Relaxed structures: P-3m1 MgI2(0001) on P63/mmc MoSe2(0001)

7 cells of MgI2(0001) on 12 of MoSe2(0001), with [5-4-10] along [1-100]; the film is strained by +4.3% and +4.3% in the plane and −2.4% along its normal. The learned potential PET-MAD placed the film on the substrate, for up to three pairs of terminations. DFT then relaxed up to 6 Å on each side of the interface, with the rest of the substrate held and the rest of the film rigid, and the same atoms of each slab alone.

The interface (42 I, 21 Mg, 48 Mo and 96 Se atoms), relaxed in r2SCAN+rVV10:
207
Lattice="0 11.466 0 -9.9299 -5.733 0 0 0 57.6" pbc="T T F"
Se -9.925 -1.911 7.13
Se -6.615 -1.911 7.13
Se -8.27 0.955 7.13
Se -4.96 0.955 7.13
Se -1.65 0.955 7.13
Se -9.925 3.822 7.13
Se -6.615 3.822 7.13
Se -3.305 3.822 7.13
Se -8.27 6.688 7.13
Se -4.96 6.688 7.13
Se -1.65 6.688 7.13
Se -3.305 9.555 7.13
Mo -9.927 -3.823 8.784
Mo -8.272 -0.956 8.784
Mo -4.962 -0.956 8.784
Mo -9.927 1.91 8.784
Mo -6.617 1.91 8.784
Mo -3.307 1.91 8.784
Mo -8.272 4.777 8.784
Mo -4.962 4.777 8.784
Mo -1.652 4.777 8.784
Mo -6.617 7.643 8.784
Mo -3.307 7.643 8.784
Mo -1.652 10.51 8.784
Se -9.928 -1.912 10.433
Se -6.617 -1.912 10.433
Se -8.273 0.954 10.433
Se -4.963 0.954 10.433
Se -1.653 0.954 10.433
Se -9.928 3.821 10.433
Se -6.617 3.821 10.433
Se -3.308 3.821 10.433
Se -8.273 6.687 10.433
Se -4.963 6.687 10.433
Se -1.653 6.687 10.433
Se -3.308 9.554 10.433
Se -6.62 -3.822 13.718
Se -8.275 -0.955 13.718
Se -4.965 -0.956 13.718
Se -1.655 -0.956 13.718
Se -6.62 1.911 13.718
Se -3.31 1.911 13.718
Se 0 1.911 13.718
Se -8.275 4.778 13.718
Se -4.965 4.777 13.718
Se -1.655 4.777 13.718
Se -3.31 7.644 13.718
Se 0 7.644 13.718
Mo -8.275 -4.777 15.378
Mo -6.62 -1.911 15.378
Mo -3.31 -1.911 15.378
Mo -8.275 0.956 15.378
Mo -4.965 0.956 15.378
Mo -1.655 0.956 15.378
Mo -6.62 3.822 15.378
Mo -3.31 3.822 15.378
Mo 0 3.822 15.378
Mo -4.965 6.688 15.378
Mo -1.655 6.688 15.378
Mo 0 9.555 15.378
Se -6.62 -3.822 17.037
Se -8.275 -0.955 17.037
Se -4.965 -0.956 17.037
Se -1.655 -0.956 17.037
Se -6.62 1.911 17.037
Se -3.31 1.911 17.037
Se 0 1.911 17.037
Se -8.275 4.778 17.037
Se -4.965 4.777 17.037
Se -1.655 4.777 17.037
Se -3.31 7.644 17.037
Se 0 7.644 17.037
Se -8.275 -4.777 20.281
Se -6.62 -1.911 20.281
Se -3.31 -1.911 20.281
Se -8.275 0.956 20.281
Se -4.965 0.956 20.281
Se -1.655 0.956 20.281
Se -6.62 3.822 20.281
Se -3.31 3.822 20.281
Se 0 3.822 20.281
Se -4.965 6.688 20.281
Se -1.655 6.688 20.281
Se 0 9.555 20.281
Mo -6.62 -3.822 21.94
Mo -8.275 -0.955 21.94
Mo -4.965 -0.956 21.94
Mo -1.655 -0.956 21.94
Mo -6.62 1.911 21.94
Mo -3.31 1.911 21.94
Mo 0 1.911 21.94
Mo -8.275 4.778 21.94
Mo -4.965 4.777 21.94
Mo -1.655 4.777 21.94
Mo -3.31 7.644 21.94
Mo 0 7.644 21.94
Se -8.275 -4.777 23.6
Se -6.62 -1.911 23.6
Se -3.31 -1.911 23.6
Se -8.275 0.956 23.6
Se -4.965 0.956 23.6
Se -1.655 0.956 23.6
Se -6.62 3.822 23.6
Se -3.31 3.822 23.6
Se 0 3.822 23.6
Se -4.965 6.688 23.6
Se -1.655 6.688 23.6
Se 0 9.555 23.6
Se -1.672 -0.952 26.847
Se -0.006 1.922 26.849
Se -8.278 4.776 26.846
Se -6.619 -3.813 26.863
Se -8.279 -0.952 26.873
Se -4.978 -0.948 26.873
Se -6.63 1.908 26.87
Se -3.328 1.921 26.864
Se -4.971 4.781 26.869
Se -1.665 4.782 26.87
Se -3.32 7.646 26.868
Se -0.01 7.636 26.86
Mo -8.282 -4.776 28.501
Mo -6.628 -1.909 28.533
Mo -3.319 -1.905 28.52
Mo -8.286 0.958 28.53
Mo -4.974 0.961 28.532
Mo -1.662 0.962 28.502
Mo -6.63 3.823 28.517
Mo -3.318 3.826 28.528
Mo -0.007 3.825 28.522
Mo -4.974 6.691 28.527
Mo -1.666 6.693 28.526
Mo -0.012 9.559 28.498
Se -6.637 -3.831 30.177
Se -8.286 -0.956 30.189
Se -4.968 -0.95 30.189
Se -1.655 -0.943 30.153
Se -6.635 1.919 30.187
Se -3.305 1.912 30.178
Se -0.002 1.903 30.157
Se -8.296 4.78 30.151
Se -4.98 4.777 30.183
Se -1.659 4.78 30.185
Se -3.319 7.654 30.183
Se -0.015 7.662 30.173
I -6.253 -2.389 33.845
I -9.071 0.875 33.849
I -4.832 1.689 33.847
I -3.409 5.791 33.844
I -0.589 2.53 33.866
I -7.648 4.983 33.872
I -2 9.866 33.871
Mg -8.135 -4.026 35.465
Mg -6.719 0.057 35.458
Mg -2.474 0.879 35.464
Mg -9.553 3.327 35.465
Mg -5.295 4.154 35.462
Mg -1.047 4.978 35.461
Mg -3.888 8.243 35.463
I -8.611 -1.58 37.07
I -4.358 -0.76 37.068
I -0.102 0.06 37.062
I -7.192 2.514 37.066
I -2.946 3.338 37.07
I -5.768 6.619 37.071
I -1.515 7.42 37.069
I -6.25 -2.399 40.552
I -9.087 0.877 40.552
I -4.832 1.696 40.552
I -0.576 2.515 40.552
I -7.669 4.972 40.552
I -3.413 5.791 40.552
I -1.995 9.886 40.552
Mg -8.142 -4.037 42.158
Mg -6.723 0.058 42.158
Mg -2.468 0.877 42.158
Mg -9.561 3.334 42.158
Mg -5.305 4.153 42.158
Mg -1.049 4.972 42.158
Mg -3.886 8.248 42.158
I -8.615 -1.58 43.765
I -4.359 -0.761 43.765
I -0.103 0.058 43.765
I -7.196 2.515 43.765
I -2.941 3.334 43.765
I -5.778 6.61 43.765
I -1.522 7.429 43.765
I -6.242 -2.398 47.268
I -9.079 0.878 47.268
I -4.824 1.697 47.268
I -0.568 2.516 47.268
I -7.661 4.973 47.268
I -3.405 5.792 47.268
I -1.987 9.887 47.268
Mg -8.132 -4.035 48.872
Mg -6.713 0.06 48.872
Mg -2.458 0.879 48.872
Mg -9.55 3.336 48.872
Mg -5.295 4.155 48.872
Mg -1.039 4.974 48.872
Mg -3.876 8.25 48.872
I -8.607 -1.579 50.47
I -4.352 -0.76 50.47
I -0.096 0.059 50.47
I -7.189 2.516 50.47
I -2.933 3.335 50.47
I -5.77 6.611 50.47
I -1.515 7.43 50.47

The strained slab of P-3m1 MgI2(0001) alone (42 I and 21 Mg atoms), relaxed in r2SCAN+rVV10:
63
Lattice="0 11.466 0 -9.9299 -5.733 0 0 0 30.24" pbc="T T F"
I -6.257 -2.395 6.809
I -9.094 0.88 6.808
I -4.839 1.7 6.808
I -0.583 2.518 6.808
I -7.675 4.976 6.808
I -3.419 5.795 6.807
I -2.001 9.889 6.808
Mg -8.146 -4.034 8.405
Mg -6.728 0.061 8.405
Mg -2.472 0.88 8.405
Mg -9.564 3.337 8.405
Mg -5.308 4.156 8.405
Mg -1.053 4.975 8.405
Mg -3.89 8.251 8.405
I -8.62 -1.578 10.008
I -4.365 -0.759 10.008
I -0.109 0.061 10.008
I -7.2 2.518 10.008
I -2.945 3.336 10.008
I -5.783 6.613 10.008
I -1.527 7.431 10.007
I -6.254 -2.4 13.514
I -9.091 0.876 13.514
I -4.836 1.695 13.514
I -0.58 2.514 13.514
I -7.673 4.971 13.514
I -3.417 5.79 13.514
I -1.999 9.885 13.514
Mg -8.146 -4.038 15.121
Mg -6.727 0.057 15.121
Mg -2.472 0.876 15.121
Mg -9.565 3.333 15.121
Mg -5.309 4.152 15.121
Mg -1.053 4.971 15.121
Mg -3.89 8.247 15.121
I -8.619 -1.581 16.727
I -4.363 -0.762 16.727
I -0.107 0.057 16.727
I -7.2 2.514 16.727
I -2.945 3.333 16.727
I -5.782 6.609 16.727
I -1.526 7.428 16.727
I -6.246 -2.399 20.231
I -9.083 0.877 20.231
I -4.828 1.696 20.231
I -0.572 2.515 20.231
I -7.665 4.972 20.231
I -3.409 5.791 20.231
I -1.991 9.886 20.231
Mg -8.136 -4.036 21.835
Mg -6.717 0.059 21.835
Mg -2.462 0.878 21.835
Mg -9.554 3.335 21.835
Mg -5.299 4.154 21.835
Mg -1.043 4.973 21.835
Mg -3.88 8.249 21.835
I -8.611 -1.58 23.433
I -4.356 -0.761 23.433
I -0.1 0.058 23.433
I -7.193 2.515 23.433
I -2.937 3.334 23.433
I -5.774 6.61 23.433
I -1.519 7.429 23.433
